Relaxed structures from a DFT study of gaseous MoCpCl2; name: dichloro(cyclopentadienyl)molybdenum

They can include metastable forms and fragments. An ion may have rearranged or come apart. Learned potentials proposed many of the starting structures.

The neutral form of MoCpCl2 (5 C, 2 Cl, 5 H and 1 Mo atoms, quartet), relaxed in ωB97X-D3(BJ):
13
pbc="F F F"
Mo 0.615 0.705 -0.851
C -0.931 -0.932 -0.432
C 0.296 -1.374 0.131
C 0.668 -0.433 1.132
C -0.367 0.553 1.235
C -1.351 0.248 0.266
H -1.467 -1.414 -1.251
H 0.882 -2.233 -0.194
H 1.579 -0.465 1.73
H -0.37 1.411 1.907
H -2.251 0.828 0.061
Cl 0.509 2.973 -1.287
Cl 2.188 0.132 -2.447

The cation of MoCpCl2 (5 C, 2 Cl, 5 H and 1 Mo atoms, charge +1, triplet), relaxed in ωB97X-D3(BJ):
13
pbc="F F F"
Mo 0.104 -1.109 0.685
C 0.282 -0.067 -1.34
C 1.164 0.566 -0.428
C 0.372 1.153 0.615
C -0.995 0.913 0.317
C -1.054 0.119 -0.859
H 0.569 -0.635 -2.227
H 2.254 0.579 -0.487
H 0.755 1.694 1.483
H -1.846 1.206 0.934
H -1.962 -0.275 -1.322
Cl 1.568 -2.693 0.197
Cl -1.21 -1.453 2.433

The anion of MoCpCl2 (5 C, 2 Cl, 5 H and 1 Mo atoms, charge -1, triplet), relaxed in ωB97X-D3(BJ):
13
pbc="F F F"
Mo 0.604 0.653 -0.82
C -0.941 -0.924 -0.461
C 0.322 -1.336 0.092
C 0.699 -0.4 1.125
C -0.383 0.537 1.244
C -1.371 0.221 0.283
H -1.512 -1.433 -1.238
H 0.922 -2.18 -0.251
H 1.567 -0.464 1.781
H -0.396 1.408 1.9
H -2.269 0.807 0.08
Cl 0.494 3.019 -1.289
Cl 2.265 0.09 -2.446
